Relaxed point defects in MgHf3N4 (Pm-3m)

Each is one defect in a periodic cell, named by the atoms that it adds and removes. Nearby atoms may have rearranged, and its site needn't be the most stable one. Unless it was free, the lattice is the bulk crystal's, which may come from another functional.

One interstitial H atom (HHf12Mg4N16), relaxed in r2SCAN with the lattice free:
33
Lattice="-4.4949 -4.4996 -4.4996 -4.4996 -4.4949 4.4996 -4.4996 4.4996 -4.4949" pbc="T T T"
Hf -8.993 -2.211 -6.724
N -6.742 -2.191 -6.73
Mg -8.991 -4.479 -4.481
N -6.759 -4.467 -4.468
Mg -4.508 -4.478 -4.479
Hf -6.748 -2.211 -4.479
N -4.488 -2.226 -4.454
N -8.932 -2.144 -4.541
N -6.749 0.047 -4.485
Mg -4.498 0.022 -4.465
N -4.523 2.273 -4.485
Hf -11.229 -2.242 -4.433
H -10.16 -3.311 -3.312
Hf -8.993 -6.722 -2.213
N -6.742 -6.728 -2.193
Hf -6.748 -4.477 -2.213
N -4.488 -4.452 -2.228
Hf -11.229 -4.431 -2.244
Hf -9.04 -2.242 -2.244
N -6.784 -2.229 -2.231
Hf -4.515 -2.217 -2.219
Hf -6.765 0.022 -2.225
N -4.509 0.033 -2.213
Hf -2.259 0.039 -2.219
N -8.932 -4.539 -2.146
N -2.353 -2.124 -2.125
N -6.749 -4.483 0.046
Mg -4.498 -4.463 0.02
Hf -6.765 -2.223 0.021
N -4.509 -2.212 0.031
Hf -2.259 -2.217 0.037
N -6.831 -0.039 -0.041
N -4.523 -4.483 2.271
